Relaxed crystal structures

Ca3P2 (C2/m), relaxed in r2SCAN+rVV10:
{"group": "C2/m", "cell": {"a": 16.991, "b": 4.459, "c": 10.763, "beta": 98.31}, "sites": [["Ca", "2a", 0, 0, 0], ["Ca", "4i", 0.0278, 0, 0.6596], ["Ca", "4i", 0.2945, 0, 0.3728], ["Ca", "4i", 0.3265, 0, 0.0271], ["Ca", "4i", 0.3705, 0, 0.712], ["P", "4i", 0.1395, 0, 0.4831], ["P", "4i", 0.182, 0, 0.1369], ["P", "4i", 0.4666, 0, 0.186]]}

Ca3N2 (C2/m), relaxed in r2SCAN+rVV10:
{"group": "C2/m", "cell": {"a": 14.804, "b": 3.768, "c": 9.268, "beta": 100.44}, "sites": [["Ca", "2a", 0, 0, 0], ["Ca", "4i", 0.0298, 0, 0.6593], ["Ca", "4i", 0.2908, 0, 0.3785], ["Ca", "4i", 0.3277, 0, 0.0345], ["Ca", "4i", 0.3728, 0, 0.721], ["N", "4i", 0.1409, 0, 0.4878], ["N", "4i", 0.1825, 0, 0.1308], ["N", "4i", 0.4692, 0, 0.1885]]}

Be3N2 (P63/mmc), relaxed in r2SCAN+rVV10:
{"group": "P6_3/mmc", "cell": {"a": 2.834, "c": 9.717}, "sites": [["Be", "2b", 0, 0, 0.25], ["Be", "4f", "1/3", "2/3", 0.0782], ["N", "2a", 0, 0, 0], ["N", "2c", "1/3", "2/3", 0.25]]}

Sr3P2 (C2/m), relaxed in r2SCAN+rVV10:
{"group": "C2/m", "cell": {"a": 18.051, "b": 4.725, "c": 11.445, "beta": 98.37}, "sites": [["Sr", "2a", 0, 0, 0], ["Sr", "4i", 0.0272, 0, 0.6584], ["Sr", "4i", 0.2938, 0, 0.373], ["Sr", "4i", 0.3267, 0, 0.0287], ["Sr", "4i", 0.3703, 0, 0.7129], ["P", "4i", 0.1403, 0, 0.4834], ["P", "4i", 0.1812, 0, 0.1362], ["P", "4i", 0.4672, 0, 0.1865]]}
